Relaxed point defects in HfO2 (P42/mnm)

Each is one defect in a periodic cell, named by the atoms that it adds and removes. Nearby atoms may have rearranged, and its site needn't be the most stable one. Unless it was free, the lattice is the bulk crystal's, which may come from another functional.

One interstitial H atom (HHf48O96, charge +1), loosely relaxed in r2SCAN:
145
Lattice="0 9.6764 -9.661 9.6764 0 -9.661 -9.6764 0 -9.661" pbc="T T T"
O -1.473 8.193 -25.771
O 0.947 8.74 -24.156
O -0.94 5.783 -24.15
Hf -2.404 7.275 -24.138
O -3.894 8.744 -24.144
Hf 0.002 4.84 -22.546
O 1.479 6.32 -22.542
O -1.475 8.205 -22.535
O 3.369 8.197 -22.548
Hf 0.002 9.674 -22.54
O 0.961 3.92 -20.921
O -0.952 5.784 -20.938
O 3.894 5.769 -20.937
Hf -2.431 7.267 -20.932
Hf 2.431 7.269 -20.938
O -3.904 8.747 -20.932
O 0.946 8.737 -20.933
O 5.78 8.731 -20.933
O 1.251 1.634 -19.322
H 0.474 2.24 -19.317
O -1.371 3.294 -19.322
Hf -4.824 4.832 -19.322
Hf -0.007 4.911 -19.322
O -3.363 6.326 -19.322
O 1.485 6.336 -19.322
O -6.306 8.19 -19.322
O -1.479 8.198 -19.322
O 3.37 8.2 -19.322
O -0.949 0.902 -17.73
Hf -2.407 2.405 -17.708
O -3.869 3.899 -17.719
O 0.961 3.919 -17.723
O -5.772 5.773 -17.715
O -0.952 5.784 -17.706
O 3.894 5.769 -17.706
Hf -7.243 7.245 -17.71
Hf 7.225 7.227 -17.689
Hf -2.431 7.267 -17.712
Hf 2.431 7.269 -17.706
O -8.717 8.741 -17.723
O -3.904 8.747 -17.712
O 0.946 8.737 -17.711
O 5.779 8.73 -17.711
Hf 2.487 2.499 -17.634
Hf 0.006 0.007 -16.101
O -3.351 1.475 -16.104
O 1.481 1.5 -16.11
O -1.462 3.349 -16.104
O -6.31 3.359 -16.106
O 3.369 3.376 -16.064
Hf -4.826 4.836 -16.106
Hf 0.002 4.839 -16.098
Hf 4.855 4.858 -16.087
O -8.2 6.318 -16.105
O -3.36 6.324 -16.101
O 1.48 6.32 -16.102
O 6.313 6.321 -16.081
O -6.313 8.198 -16.104
O -1.476 8.205 -16.109
O 3.369 8.197 -16.096
Hf 0.001 9.674 -16.104
O -0.936 0.939 -14.494
O 3.891 0.943 -14.49
Hf -2.414 2.418 -14.489
Hf 2.402 2.408 -14.452
O -3.887 3.899 -14.496
O 0.943 3.899 -14.489
O 5.789 3.899 -14.487
O -5.775 5.78 -14.502
O -0.94 5.783 -14.495
O 3.901 5.78 -14.481
Hf -7.257 7.255 -14.495
Hf -2.405 7.274 -14.506
Hf 2.419 7.255 -14.488
O -3.894 8.744 -14.499
O 0.947 8.739 -14.489
Hf -4.846 0.004 -12.885
Hf 4.84 0.003 -12.881
O -3.369 1.482 -12.88
O 1.474 1.479 -12.869
O 6.325 1.475 -12.88
O 8.215 3.349 -12.878
O -6.308 3.376 -12.918
O -1.476 3.359 -12.882
O 3.367 3.359 -12.876
Hf 0 4.84 -12.879
Hf 4.85 4.835 -12.877
Hf -4.821 4.857 -12.896
O -3.364 6.32 -12.902
O 1.476 6.318 -12.878
O 6.316 6.324 -12.882
O -1.473 8.193 -12.872
O 3.363 8.198 -12.879
O -5.823 0.942 -11.255
O -0.943 0.939 -11.271
O 3.899 0.942 -11.272
O 8.727 0.901 -11.253
Hf -2.416 2.418 -11.272
Hf 2.423 2.424 -11.263
Hf 7.27 2.405 -11.275
Hf -7.191 2.498 -11.348
O -3.903 3.897 -11.281
O 0.944 3.901 -11.27
O 5.808 3.899 -11.264
O -0.954 5.774 -11.272
O 3.904 5.773 -11.268
Hf -2.451 7.226 -11.294
Hf 2.434 7.245 -11.272
O 0.959 8.741 -11.26
Hf -4.84 0.005 -9.661
Hf 0.002 0.002 -9.661
Hf 4.839 0.005 -9.661
O -3.369 1.484 -9.661
O 1.48 1.481 -9.661
O 6.316 1.489 -9.661
O -6.309 3.332 -9.661
O -1.482 3.361 -9.661
O 3.37 3.36 -9.661
Hf -4.84 4.832 -9.661
Hf -0.002 4.835 -9.661
O -3.376 6.3 -9.661
O 1.471 6.324 -9.661
O -1.515 8.142 -9.661
Hf -0.082 9.512 -9.661
O -5.822 0.942 -8.066
O -0.943 0.939 -8.051
Hf -2.417 2.418 -8.05
Hf 2.423 2.424 -8.059
O 0.944 3.902 -8.052
O 3.899 0.942 -8.049
O -3.903 3.897 -8.041
O -0.953 5.774 -8.049
O 1.474 1.479 -6.453
Hf -4.846 0.003 -6.436
Hf 4.84 0.003 -6.44
O -3.369 1.482 -6.442
O -1.476 3.359 -6.44
Hf 0 4.84 -6.443
Hf 2.402 2.408 -4.869
O -0.937 0.939 -4.827
O 3.89 0.944 -4.832
Hf -2.414 2.418 -4.833
O 0.943 3.899 -4.833
Hf 0.006 0.006 -3.221
O 1.48 1.5 -3.212

One interstitial H atom (HHf48O96, charge -1), loosely relaxed in r2SCAN:
145
Lattice="0 9.6764 -9.661 9.6764 0 -9.661 -9.6764 0 -9.661" pbc="T T T"
O -1.476 8.219 -25.744
Hf -2.394 7.284 -24.174
O 0.943 8.726 -24.174
O 1.471 6.323 -22.552
Hf -0.005 4.841 -22.549
O -1.463 8.21 -22.535
O 3.362 8.194 -22.539
Hf -4.842 9.675 -22.547
Hf 4.834 9.675 -22.538
O 0.979 3.958 -20.953
O -0.951 5.771 -20.926
O 3.888 5.765 -20.935
Hf -2.409 7.268 -20.941
Hf 2.411 7.253 -20.935
O -3.912 8.724 -20.925
O 0.947 8.737 -20.94
O 5.778 8.737 -20.933
Hf 0.084 0.047 -19.252
O -1.465 3.341 -19.315
O 3.363 3.356 -19.273
Hf -4.829 4.837 -19.324
Hf 0.002 4.827 -19.326
Hf 4.836 4.832 -19.313
O -3.351 6.322 -19.317
O 1.476 6.312 -19.315
O -6.352 8.213 -19.301
O -1.474 8.203 -19.323
O 3.355 8.196 -19.327
Hf -4.854 9.673 -19.324
Hf 0.003 9.675 -19.332
Hf 4.837 9.671 -19.324
O -1.114 0.848 -17.712
H 1.085 0.794 -17.712
Hf 2.276 2.279 -17.712
Hf -2.444 2.4 -17.712
O 0.902 3.843 -17.712
O -3.892 3.903 -17.712
O -5.767 5.767 -17.712
O -0.928 5.783 -17.712
O 3.91 5.796 -17.712
Hf -7.288 7.198 -17.712
Hf -2.416 7.258 -17.712
Hf 2.419 7.258 -17.712
Hf 7.304 7.296 -17.712
O -8.909 8.425 -17.712
O -3.897 8.744 -17.712
O 0.941 8.733 -17.712
O 5.779 8.74 -17.712
Hf 0.083 0.047 -16.171
O 3.363 3.356 -16.151
O -3.405 1.505 -16.087
O -1.465 3.341 -16.108
O -6.31 3.363 -16.106
Hf -4.829 4.837 -16.1
Hf 0.002 4.827 -16.097
Hf 4.836 4.832 -16.111
O -8.156 6.245 -16.069
O -3.352 6.322 -16.107
O 1.476 6.312 -16.109
O 6.325 6.323 -16.105
O -6.352 8.214 -16.122
O -1.474 8.203 -16.1
O 3.355 8.196 -16.096
Hf -4.853 9.673 -16.1
Hf 4.837 9.671 -16.1
O 1.458 1.55 -15.849
O -0.949 0.923 -14.516
O 3.932 0.969 -14.481
Hf -2.405 2.401 -14.496
Hf 2.513 2.52 -14.472
O -3.867 3.913 -14.494
O 5.771 3.885 -14.489
O 0.979 3.958 -14.471
O -5.747 5.808 -14.495
O -0.952 5.771 -14.497
O 3.888 5.766 -14.489
O 8.737 5.781 -14.498
Hf -7.259 7.26 -14.494
Hf -2.409 7.268 -14.483
Hf 2.411 7.253 -14.488
O -3.912 8.724 -14.499
O 0.947 8.737 -14.484
O 5.778 8.737 -14.491
O -6.284 3.396 -12.966
Hf 0.025 0.025 -12.921
O -3.356 1.469 -12.886
O 1.5 1.497 -12.877
O 6.32 1.468 -12.876
O -1.478 3.356 -12.881
O 8.198 3.356 -12.882
Hf -0.005 4.841 -12.875
Hf -4.804 4.864 -12.892
Hf 4.872 4.864 -12.871
O -3.344 6.33 -12.878
O 1.471 6.323 -12.872
O 6.332 6.33 -12.884
O -1.463 8.21 -12.889
O 3.362 8.194 -12.885
O 3.392 3.396 -12.797
O -0.937 0.942 -11.28
O 3.888 0.93 -11.271
O -5.745 0.969 -11.281
Hf -2.421 2.407 -11.275
Hf 2.407 2.408 -11.264
Hf 7.271 2.401 -11.267
Hf -7.163 2.521 -11.291
O -3.905 3.885 -11.273
O 0.925 3.881 -11.275
O 5.81 3.913 -11.269
O -0.94 5.781 -11.264
O 3.93 5.808 -11.267
Hf 2.417 7.26 -11.268
O 8.727 0.923 -11.247
Hf -2.395 7.284 -11.249
O 0.943 8.726 -11.249
O -8.219 1.55 -9.914
O -3.368 1.471 -9.656
O 6.272 1.506 -9.676
O -1.48 3.346 -9.665
O 3.367 3.363 -9.656
Hf -0.005 4.827 -9.664
O 1.52 6.245 -9.693
O -3.351 6.323 -9.658
O -1.476 8.219 -9.68
O 1.477 1.475 -9.648
O -5.837 0.908 -8.051
O -0.942 0.937 -8.051
O 3.889 0.931 -8.051
Hf -2.421 2.411 -8.051
Hf 2.429 2.425 -8.051
O -3.877 3.907 -8.051
O 0.934 3.885 -8.051
O -0.935 5.77 -8.051
O 1.476 1.475 -6.454
Hf 0.003 -0.001 -6.431
O -3.368 1.471 -6.446
O -1.479 3.346 -6.437
Hf -0.005 4.828 -6.438
O -0.937 0.942 -4.822
O 3.888 0.93 -4.831
Hf -2.421 2.407 -4.827
Hf 2.407 2.407 -4.838
O 0.924 3.881 -4.827
Hf 0.025 0.025 -3.181
O 1.5 1.497 -3.224

One interstitial H atom (HHf48O96, atomic moments summing to 0.7 μB), relaxed in r2SCAN:
145
Lattice="0 9.6764 -9.661 9.6764 0 -9.661 -9.6764 0 -9.661" pbc="T T T"
O -1.495 8.205 -25.763
Hf 2.423 7.272 -24.158
O 0.934 8.739 -24.159
O 1.478 6.329 -22.552
Hf 0.001 4.849 -22.544
O -1.473 8.194 -22.543
O 3.359 8.206 -22.543
O 0.956 3.92 -20.947
O -0.937 5.779 -20.928
O 3.891 5.776 -20.932
Hf -2.41 7.255 -20.932
Hf 2.419 7.258 -20.933
O -3.889 8.734 -20.939
O 0.942 8.735 -20.928
O 5.776 8.738 -20.935
O 1.406 1.525 -19.403
O -1.477 3.359 -19.327
Hf 0.015 4.826 -19.321
O -3.356 6.314 -19.323
O 1.482 6.316 -19.321
O -6.321 8.22 -19.305
O -1.474 8.199 -19.321
O 3.361 8.2 -19.324
O 8.182 8.205 -19.321
Hf -4.808 9.675 -19.326
O -0.941 0.95 -17.712
Hf 2.389 2.347 -17.712
Hf -2.422 2.429 -17.712
O -3.895 3.902 -17.712
O 0.937 3.876 -17.712
O -5.777 5.781 -17.712
O -0.93 5.773 -17.712
O 3.896 5.778 -17.712
Hf -7.248 7.233 -17.712
Hf -2.408 7.246 -17.712
Hf 7.242 7.248 -17.712
Hf 2.422 7.259 -17.712
O -8.78 8.696 -17.712
O -3.884 8.724 -17.712
O 0.942 8.736 -17.712
O 5.774 8.734 -17.712
Hf -0.04 0.014 -16.078
O -3.36 1.48 -16.104
O 3.353 3.345 -16.111
O -6.314 3.365 -16.103
O -1.477 3.359 -16.097
Hf -4.836 4.84 -16.098
Hf 0.015 4.826 -16.103
Hf 4.825 4.823 -16.103
O -8.192 6.316 -16.1
O -3.356 6.314 -16.101
O 1.482 6.316 -16.103
O 6.307 6.31 -16.1
O -6.321 8.22 -16.119
O -1.474 8.199 -16.103
O 3.361 8.2 -16.1
Hf -4.808 9.675 -16.098
O 1.406 1.525 -16.021
O -5.779 0.945 -14.493
O -0.968 0.929 -14.476
O 3.902 0.942 -14.499
Hf -2.427 2.425 -14.49
Hf 2.431 2.436 -14.484
Hf 7.265 2.427 -14.488
O -3.898 3.902 -14.491
O 0.956 3.92 -14.476
O 5.775 3.895 -14.489
O -5.776 5.793 -14.496
O -0.937 5.779 -14.496
O 3.89 5.776 -14.492
O 8.732 5.785 -14.497
Hf -2.41 7.255 -14.492
Hf 2.419 7.258 -14.49
Hf 7.25 7.256 -14.491
O -3.889 8.734 -14.485
O 0.942 8.735 -14.496
O 5.776 8.737 -14.489
Hf -4.839 0.008 -12.881
Hf 0.005 0 -12.874
Hf 4.837 0.008 -12.882
O -3.364 1.487 -12.878
O 1.479 1.477 -12.874
O 6.312 1.487 -12.885
O -6.313 3.37 -12.9
O -1.475 3.366 -12.887
O 3.364 3.371 -12.862
O 8.201 3.366 -12.876
Hf -4.84 4.846 -12.882
Hf 0.001 4.849 -12.88
Hf 4.837 4.846 -12.881
O -3.359 6.316 -12.884
O 1.478 6.329 -12.872
O 6.317 6.316 -12.879
O -1.473 8.194 -12.881
O 3.36 8.206 -12.88
O -5.774 0.942 -11.264
O -0.937 0.944 -11.272
O 3.897 0.946 -11.27
O 8.709 0.929 -11.287
Hf -7.245 2.436 -11.279
Hf -2.411 2.428 -11.275
Hf 2.414 2.421 -11.267
Hf 7.249 2.425 -11.273
O -3.901 3.895 -11.274
O 0.939 3.901 -11.27
O 5.778 3.902 -11.272
O -0.944 5.785 -11.266
O 3.9 5.793 -11.267
Hf -2.427 7.257 -11.272
Hf 2.423 7.273 -11.266
O 0.934 8.739 -11.265
Hf 0 0.002 -9.658
Hf 4.837 0.002 -9.661
Hf 9.637 0.014 -9.685
O -3.336 1.474 -9.67
O 1.477 1.48 -9.657
O 6.316 1.48 -9.659
O -6.323 3.345 -9.652
O -1.475 3.366 -9.66
O 3.362 3.365 -9.66
Hf -4.851 4.823 -9.66
Hf 0 4.843 -9.661
Hf 4.84 4.84 -9.664
O -3.369 6.311 -9.663
O 1.485 6.316 -9.663
H -7.629 0.328 -8.051
O -0.938 0.945 -8.051
O 3.896 0.944 -8.051
O -5.668 1.003 -8.051
Hf -2.417 2.422 -8.051
Hf 2.422 2.424 -8.051
O -3.895 3.896 -8.051
O 0.944 3.903 -8.051
O -0.942 5.786 -8.051
Hf 0 0.002 -6.444
Hf 4.838 0.001 -6.441
O -3.336 1.474 -6.432
O 1.477 1.48 -6.445
O -1.475 3.366 -6.442
Hf 0 4.842 -6.441
O -0.937 0.944 -4.83
Hf 2.415 2.421 -4.834
O 0.939 3.901 -4.832
Hf 0.005 0 -3.227
O 1.479 1.477 -3.228
